Relaxed crystal structures

Sr2Pt2Hg (Immm), relaxed in r2SCAN:
{"group": "Immm", "cell": {"a": 4.606, "b": 5.975, "c": 9.035}, "sites": [["Sr", "4i", 0, 0, 0.2988], ["Pt", "4g", 0, 0.2757, 0], ["Hg", "2b", 0, 0.5, 0.5]]}

Sr2CaAs2 (Cmc21), relaxed in r2SCAN:
{"group": "Cmc2_1", "cell": {"a": 4.611, "b": 17.56, "c": 7.926}, "sites": [["Sr", "4a", 0, 0.297, 0.56], ["Sr", "4a", 0, 0.4576, 0.217], ["Ca", "4a", 0, 0.0972, 0.3663], ["As", "4a", 0, 0.0599, 0.0073], ["As", "4a", 0, 0.3203, 0.9642]]}

Sr2CaAs2 (P21/m), relaxed in r2SCAN:
{"group": "P2_1/m", "cell": {"a": 8.657, "b": 4.926, "c": 7.574, "beta": 89.56}, "sites": [["Sr", "2e", 0.2369, 0.25, -0.0065], ["Sr", "2e", 0.584, 0.25, 0.6633], ["Ca", "2e", 0.9171, 0.25, 0.3536], ["As", "2e", 0.5981, 0.25, 0.2295], ["As", "2e", 0.926, 0.25, 0.7565]]}

BaSrCaAs2 (P21/m), relaxed in r2SCAN:
{"group": "P2_1/m", "cell": {"a": 8.688, "b": 4.99, "c": 8.016, "beta": 89.89}, "sites": [["Ba", "2e", 0.2427, 0.25, -0.0045], ["Sr", "2e", 0.5851, 0.25, 0.6481], ["Ca", "2e", 0.9184, 0.25, 0.3615], ["As", "2e", 0.5954, 0.25, 0.2445], ["As", "2e", 0.9268, 0.25, 0.7433]]}

BaSr2As2 (I-42d), relaxed in r2SCAN:
{"group": "I-42d", "cell": {"a": 9.723, "c": 29.039}, "sites": [["Sr", "16e", 0.0695, 0.8102, 0.8908], ["Sr", "16e", 0.0806, 0.8383, 0.2303], ["Ba", "16e", 0.0639, 0.8133, 0.5651], ["As", "8c", 0, 0, 0.3331], ["As", "8d", 0.8845, 0.25, 0.125], ["As", "16e", 0.8459, 0.2661, 0.4609]]}

BaSr2As2 (Pnma), relaxed in r2SCAN:
{"group": "Pnma", "cell": {"a": 12.345, "b": 4.623, "c": 12.03}, "sites": [["Ba", "4c", 0.6149, 0.75, 0.0525], ["Sr", "4c", 0.7229, 0.25, 0.3116], ["Sr", "4c", 0.4521, 0.75, 0.3735], ["As", "4c", 0.4907, 0.25, 0.1982], ["As", "4c", 0.6871, 0.75, 0.491]]}

BaSr2As2 (Pnma), relaxed in r2SCAN:
{"group": "Pnma", "cell": {"a": 12.513, "b": 4.748, "c": 13.054}, "sites": [["Ba", "4c", 0.2729, 0.25, 0.3519], ["Sr", "4c", 0.051, 0.25, 0.6122], ["Sr", "4c", 0.099, 0.25, 0.0768], ["As", "4c", 0.5334, 0.25, 0.6536], ["As", "4c", 0.333, 0.25, 0.0104]]}
